Relaxed point defects in InLiCaCd3O6 (C2)

Each is one defect in a periodic cell, named by the atoms that it adds and removes. Nearby atoms may have rearranged, and its site needn't be the most stable one. Unless it was free, the lattice is the bulk crystal's, which may come from another functional.

One O vacancy (Ca6Cd18In6Li6O35, charge +2), loosely relaxed in r2SCAN:
71
Lattice="-6.625 -4.9265 -5.3617 -6.625 4.9265 -5.3617 3.7709 0 -10.707" pbc="T T T"
Cd -7.72 -0.084 -18.642
O -6.591 1.508 -17.453
O -6.546 -1.565 -17.412
O -9.591 -0.042 -17.296
In -5.687 0.011 -16.071
Ca -8.526 1.638 -16.065
Ca -2.856 1.637 -16.057
Li -8.611 -1.59 -16.004
Li -2.889 -1.544 -16.033
O -4.735 -1.561 -14.824
O -1.82 -0.06 -14.845
O -7.492 -0.039 -14.824
O -4.804 1.584 -14.78
O -1.888 3.354 -14.788
O -1.901 -3.413 -14.71
Cd -3.805 -3.239 -13.396
Cd -6.626 -1.662 -13.422
Cd -0.966 -1.654 -13.374
Cd -9.473 -0.034 -13.395
Cd -3.773 -0.031 -13.411
Cd -6.635 1.7 -13.416
Cd -0.965 1.657 -13.387
Cd -3.82 3.265 -13.387
O -5.642 -3.328 -12.024
O -2.831 -1.574 -11.984
O -5.7 -0.037 -12.026
O -8.472 1.521 -11.961
O -2.781 1.587 -12.02
O -5.685 3.356 -11.985
O -8.541 -1.517 -11.916
O -11.4 -0.053 -11.917
O -0.09 -0.045 -11.948
Li -4.574 -1.585 -10.821
In -7.425 -0.002 -10.834
In -4.762 -4.909 -10.714
In -13.229 0.003 -10.705
In -1.899 0.011 -10.717
Ca 0.941 1.627 -10.697
Ca -4.724 1.656 -10.723
Li 0.954 -1.502 -10.633
O -3.723 -0.028 -9.478
O -3.859 -3.338 -9.396
O -0.981 -1.563 -9.42
O -6.826 -1.497 -9.398
O 1.986 -0.03 -9.45
O -6.776 1.52 -9.429
O -1.016 1.584 -9.392
O -3.835 3.36 -9.415
Cd -2.848 -1.634 -8.053
Cd -5.674 -3.259 -8.041
Cd -8.483 -1.722 -7.953
Cd -5.684 -0.027 -8.043
Cd -0.015 -0.031 -8.012
Cd -2.845 1.666 -8.047
Cd -8.491 1.777 -7.967
Cd -5.681 3.304 -8.047
O -4.714 -1.564 -6.658
O -7.684 0.019 -6.673
O -4.673 1.591 -6.672
O -7.474 -3.357 -6.649
O -2.006 -0.034 -6.599
O -7.514 3.374 -6.642
Li -3.946 3.128 -5.609
Ca -3.837 -3.208 -5.405
Li -0.969 -1.59 -5.356
In -3.788 0.006 -5.352
Ca -0.968 1.64 -5.353
O -2.855 -1.61 -4.059
O 0.077 -0.01 -4.089
O -2.905 1.572 -4.033
Cd -1.899 -0.027 -2.665

One O vacancy (Ca6Cd18In6Li6O35, charge +1, atomic moments summing to 0.6 μB), relaxed in r2SCAN:
71
Lattice="-6.625 -4.9265 -5.3617 -6.625 4.9265 -5.3617 3.7709 0 -10.707" pbc="T T T"
Cd -7.617 -0.099 -18.769
O -6.63 -1.574 -17.364
O -6.597 1.531 -17.418
O -9.565 -0.036 -17.327
Li -8.538 -1.572 -16.054
In -5.703 0.005 -16.073
Ca -8.524 1.638 -16.077
O -4.761 -1.567 -14.8
O -7.485 -0.032 -14.823
O -1.817 0 -14.804
O -4.777 1.587 -14.759
O -1.961 -3.413 -14.735
Cd -3.806 -3.242 -13.377
Cd -6.631 -1.653 -13.391
Cd -0.964 -1.656 -13.383
Cd -9.449 -0.034 -13.419
Cd -3.805 -0.041 -13.386
Cd -6.627 1.683 -13.392
Cd -0.962 1.659 -13.363
Cd -3.758 3.275 -13.395
O -5.635 -3.36 -12.024
O -8.511 -1.569 -11.998
O -2.824 -1.57 -11.995
O -5.778 -0.031 -11.97
O -0.1 -0.032 -11.958
O -8.472 1.563 -12.03
O -2.794 1.565 -12.022
O -5.633 3.357 -12.016
O -11.457 -0.089 -11.906
Li -10.219 -1.536 -10.932
Li -4.743 -1.563 -10.724
Li 0.937 -1.56 -10.669
In -7.567 0.008 -10.717
In -1.903 -0.007 -10.702
Ca -10.412 1.635 -10.72
Ca -4.743 1.641 -10.713
Ca 0.918 1.644 -10.706
O -9.4 -0.053 -9.486
O -3.705 -0.036 -9.462
O 1.995 -0.043 -9.461
O -3.847 -3.37 -9.392
O -6.657 -1.566 -9.436
O -0.969 -1.572 -9.429
O -6.692 1.561 -9.387
O -1.007 1.562 -9.391
O -3.815 3.359 -9.425
Cd -5.677 -3.241 -8.051
Cd -8.526 -1.648 -8.057
Cd -8.536 1.67 -8.051
Cd -2.842 -1.655 -8.029
Cd -5.67 -0.044 -8.046
Cd -0.019 -0.045 -8.016
Cd -2.848 1.667 -8.043
Cd -5.682 3.272 -8.037
O -7.522 -3.338 -6.689
O -4.729 -1.572 -6.631
O -7.67 -0.03 -6.614
O -1.995 -0.036 -6.597
O -4.678 1.594 -6.643
O -7.528 3.364 -6.602
In -6.667 -4.853 -5.409
Li -6.658 -1.574 -5.393
In -3.793 0.009 -5.354
In 1.88 -0.001 -5.351
Ca -6.655 1.589 -5.399
Ca -0.949 1.636 -5.35
Li -0.981 -1.558 -5.346
O -2.871 -1.571 -4.07
O 0.08 -0.033 -4.094
O -2.917 1.574 -4.033
Cd -1.899 -0.051 -2.682

One O vacancy (Ca6Cd18In6Li6O35), relaxed in r2SCAN:
71
Lattice="-6.625 -4.9265 -5.3617 -6.625 4.9265 -5.3617 3.7709 0 -10.707" pbc="T T T"
Cd -7.681 -0.207 -18.865
O -6.629 1.492 -17.456
O -6.601 -1.569 -17.337
O -9.584 -0.015 -17.284
Li -8.538 -1.568 -16.053
Li -2.872 -1.587 -16.072
In -5.715 0.003 -16.086
Ca -8.524 1.633 -16.088
In -2.872 -4.9 -16.047
O -1.97 -3.316 -14.756
O -4.769 -1.558 -14.789
O -7.499 -0.027 -14.81
O -1.816 -0.001 -14.809
O -4.795 1.57 -14.781
Cd -3.656 3.292 -13.453
Cd -3.802 -3.24 -13.376
Cd -6.631 -1.654 -13.393
Cd -0.971 -1.661 -13.385
Cd -9.45 -0.027 -13.418
Cd -3.802 -0.033 -13.385
Cd -6.61 1.692 -13.396
Cd -1.006 1.725 -13.405
O -5.642 -3.349 -12.016
O -8.514 -1.57 -11.993
O -2.841 -1.571 -11.982
O -5.781 -0.034 -11.96
O -0.11 -0.024 -11.975
O -2.803 1.529 -11.981
O -8.461 1.577 -12.027
O -5.597 3.349 -12.043
O -11.439 -0.074 -11.926
Li -10.238 -1.521 -10.938
Li -4.739 -1.563 -10.718
Li 0.923 -1.547 -10.676
In -7.565 0.011 -10.716
In -1.906 -0.004 -10.706
Ca -4.738 1.646 -10.716
Ca 0.923 1.643 -10.714
O -9.384 -0.047 -9.498
O -3.851 -3.358 -9.382
O -6.657 -1.572 -9.43
O -0.97 -1.571 -9.44
O -3.714 -0.037 -9.447
O 1.936 -0.008 -9.448
O -6.688 1.563 -9.383
O -1.013 1.569 -9.39
O -3.822 3.354 -9.412
Cd -8.554 1.658 -8.051
Cd -5.681 -3.254 -8.032
Cd -8.531 -1.655 -8.049
Cd -2.837 -1.654 -8.032
Cd -5.67 -0.045 -8.038
Cd 0.005 -0.045 -8.027
Cd -2.848 1.665 -8.041
Cd -5.691 3.275 -8.032
O -7.505 -3.373 -6.665
O -4.712 -1.565 -6.632
O -7.656 -0.041 -6.615
O -1.984 -0.035 -6.6
O -4.672 1.599 -6.634
O -7.538 3.349 -6.606
Ca -3.791 -3.284 -5.352
In 1.882 -0.002 -5.356
Ca -6.655 1.591 -5.393
Li -0.97 -1.557 -5.349
In -3.784 0.01 -5.343
Ca -0.947 1.635 -5.347
O -2.858 -1.57 -4.075
O 0.084 -0.043 -4.109
O -2.888 1.554 -4.021
Cd -1.904 -0.055 -2.662

One O vacancy (Ca6Cd18In6Li6O35, charge +2), relaxed in HSE06:
71
Lattice="-6.625 -4.9265 -5.3617 -6.625 4.9265 -5.3617 3.7709 0 -10.707" pbc="T T T"
In -9.451 0 -21.406
Cd -7.734 -0.087 -18.628
O -6.591 1.498 -17.458
O -6.538 -1.564 -17.416
O -9.598 -0.034 -17.293
In -5.687 0.012 -16.074
Ca -8.525 1.641 -16.06
Ca -2.856 1.637 -16.054
Li -8.615 -1.586 -15.999
Li -2.89 -1.539 -16.03
O -4.744 -1.561 -14.823
O -1.81 -0.054 -14.848
O -7.482 -0.032 -14.827
O -4.802 1.573 -14.777
O -1.896 3.354 -14.78
O -1.899 -3.421 -14.708
Cd -3.806 -3.241 -13.399
Cd -6.626 -1.66 -13.428
Cd -0.963 -1.652 -13.376
Cd -9.47 -0.037 -13.39
Cd -3.774 -0.034 -13.412
Cd -6.636 1.699 -13.419
Cd -0.962 1.657 -13.389
Cd -3.823 3.268 -13.391
O -5.642 -3.337 -12.03
O -2.821 -1.573 -11.989
O -5.701 -0.031 -12.029
O -8.476 1.513 -11.959
O -2.782 1.578 -12.026
O -5.677 3.359 -11.99
O -8.531 -1.518 -11.922
O -11.4 -0.048 -11.907
O -0.098 -0.039 -11.945
Li -4.566 -1.58 -10.827
In -7.424 -0.004 -10.835
In -4.762 -4.907 -10.714
In -1.899 0.013 -10.718
Ca 0.938 1.625 -10.696
Ca -4.721 1.659 -10.725
Li 0.953 -1.492 -10.63
O -3.717 -0.021 -9.489
O 1.993 -0.027 -9.455
O -3.857 -3.35 -9.389
O -0.99 -1.56 -9.415
O -6.844 -1.495 -9.392
O -6.782 1.509 -9.424
O -1.015 1.572 -9.387
O -3.84 3.363 -9.414
Cd -2.852 -1.622 -8.06
Cd -2.849 1.66 -8.051
Cd -5.669 -3.268 -8.038
Cd -5.693 -0.028 -8.047
Cd -0.016 -0.033 -8.011
Cd -8.483 1.785 -7.955
Cd -5.674 3.315 -8.045
Cd -8.472 -1.735 -7.935
O -7.471 -3.376 -6.651
O -4.709 -1.558 -6.667
O -7.693 0.024 -6.667
O -4.677 1.585 -6.677
O -2.018 -0.028 -6.596
O -7.5 3.38 -6.646
Li -3.952 3.127 -5.616
Ca -3.847 -3.193 -5.415
Li -0.971 -1.588 -5.359
In -3.788 0.008 -5.351
Ca -0.971 1.642 -5.351
O -2.864 -1.613 -4.056
O 0.089 -0.004 -4.093
O -2.903 1.562 -4.03
Cd -1.901 -0.032 -2.67

One O vacancy (Ca6Cd18In6Li6O35, charge +1, atomic moments summing to 0.5 μB), relaxed in HSE06:
71
Lattice="-6.625 -4.9265 -5.3617 -6.625 4.9265 -5.3617 3.7709 0 -10.707" pbc="T T T"
Cd -7.665 -0.066 -18.683
O -6.566 -1.565 -17.386
O -6.596 1.528 -17.414
O -9.578 -0.027 -17.316
In -5.693 0.009 -16.066
Ca -8.525 1.64 -16.063
Ca -2.866 1.636 -16.058
Li -8.597 -1.579 -16.012
Li -2.894 -1.539 -16.038
O -4.757 -1.564 -14.799
O -7.485 -0.029 -14.821
O -1.814 -0.044 -14.834
O -4.802 1.563 -14.755
O -1.918 3.358 -14.786
O -1.927 -3.401 -14.731
Cd -3.802 -3.249 -13.401
Cd -6.635 -1.65 -13.402
Cd -0.963 -1.649 -13.377
Cd -9.471 -0.038 -13.389
Cd -3.789 -0.037 -13.396
Cd -6.639 1.687 -13.398
Cd -0.961 1.668 -13.391
Cd -3.81 3.275 -13.394
O -5.634 -3.35 -12.033
O -2.835 -1.57 -11.981
O -8.525 -1.541 -11.951
O -5.763 -0.026 -11.98
O -0.108 -0.031 -11.951
O -8.478 1.546 -11.985
O -2.788 1.568 -12.029
O -5.661 3.361 -11.996
O -11.42 -0.05 -11.928
Li -4.615 -1.574 -10.794
In -4.745 -4.912 -10.716
Li 0.943 -1.511 -10.651
In -13.241 -0.002 -10.722
In -7.509 0.007 -10.747
In -1.896 0.013 -10.713
Ca -4.725 1.649 -10.721
Ca 0.939 1.638 -10.708
O -3.697 -0.019 -9.477
O 1.982 -0.031 -9.47
O -3.847 -3.362 -9.389
O -0.983 -1.562 -9.421
O -6.734 -1.543 -9.397
O -6.695 1.552 -9.398
O -1.006 1.569 -9.391
O -3.816 3.364 -9.43
Cd -5.687 3.298 -8.059
Cd -5.682 -3.254 -8.044
Cd -8.514 -1.654 -8.017
Cd -2.842 -1.633 -8.048
Cd -5.677 -0.033 -8.034
Cd -0.012 -0.035 -8.02
Cd -8.512 1.701 -8.015
Cd -2.842 1.667 -8.046
O -7.498 -3.37 -6.673
O -4.698 -1.562 -6.653
O -4.671 1.583 -6.66
O -7.528 3.357 -6.656
O -7.677 -0.007 -6.621
O -2.004 -0.024 -6.6
Li -3.933 3.151 -5.597
Ca -3.832 -3.228 -5.396
Li -0.962 -1.579 -5.361
Ca -0.958 1.643 -5.351
In -3.785 0.006 -5.35
O -2.871 -1.593 -4.067
O 0.095 -0.01 -4.106
O -2.898 1.564 -4.035
Cd -1.898 -0.04 -2.675

One O vacancy (Ca6Cd18In6Li6O35), relaxed in HSE06:
71
Lattice="-6.625 -4.9265 -5.3617 -6.625 4.9265 -5.3617 3.7709 0 -10.707" pbc="T T T"
Cd -7.613 -0.048 -18.716
O -6.581 1.568 -17.359
O -6.617 -1.567 -17.34
O -9.563 -0.027 -17.32
Ca -5.672 -3.279 -16.087
Li -8.526 -1.557 -16.069
In -5.692 0.003 -16.057
Ca -8.528 1.639 -16.06
Ca -2.874 1.629 -16.06
O -4.775 -1.571 -14.768
O -7.484 -0.028 -14.811
O -1.804 -0.03 -14.822
O -1.942 3.351 -14.778
O -1.926 -3.399 -14.731
O -4.798 1.546 -14.727
Cd -3.796 -3.254 -13.396
Cd -6.642 -1.646 -13.376
Cd -0.959 -1.646 -13.38
Cd -3.794 -0.05 -13.38
Cd -9.464 -0.048 -13.388
Cd -6.645 1.668 -13.373
Cd -0.958 1.675 -13.387
Cd -3.803 3.279 -13.392
O -5.629 -3.369 -12.033
O -8.538 -1.581 -11.973
O -2.821 -1.572 -11.987
O -0.105 -0.028 -11.956
O -8.493 1.567 -12.007
O -2.794 1.553 -12.031
O -5.65 3.356 -11.997
O -11.43 -0.055 -11.94
O -5.821 -0.026 -11.937
In -4.735 -4.92 -10.712
Ca -7.566 -3.289 -10.711
Li -4.748 -1.556 -10.701
Li 0.934 -1.571 -10.728
In -7.594 0.014 -10.666
In -1.89 0.007 -10.711
Ca -4.732 1.634 -10.716
O -3.682 -0.025 -9.47
O 1.982 -0.027 -9.465
O -3.839 -3.386 -9.376
O -6.588 -1.601 -9.429
O -0.987 -1.57 -9.418
O -6.619 1.588 -9.359
O -0.991 1.554 -9.39
O -3.807 3.361 -9.435
Cd -8.624 -1.453 -8.204
Cd -8.543 1.627 -8.08
Cd -2.838 1.66 -8.054
Cd -5.697 3.288 -8.052
Cd -5.709 -3.251 -8.044
Cd -2.844 -1.641 -8.039
Cd -5.68 -0.044 -8.026
Cd 0.002 -0.045 -8.034
O -7.502 -3.377 -6.669
O -7.553 3.337 -6.652
O -4.7 -1.56 -6.635
O -7.66 -0.05 -6.577
O -1.993 -0.029 -6.6
O -4.664 1.578 -6.647
Li -3.872 3.144 -5.604
Ca -3.826 -3.246 -5.39
Li -6.671 -1.543 -5.411
Li -0.938 -1.543 -5.353
In -3.778 0.007 -5.351
In -6.625 4.918 -5.364
O -2.874 -1.577 -4.065
O 0.089 -0.033 -4.12
O -2.889 1.573 -4.037
Cd -1.889 -0.03 -2.669
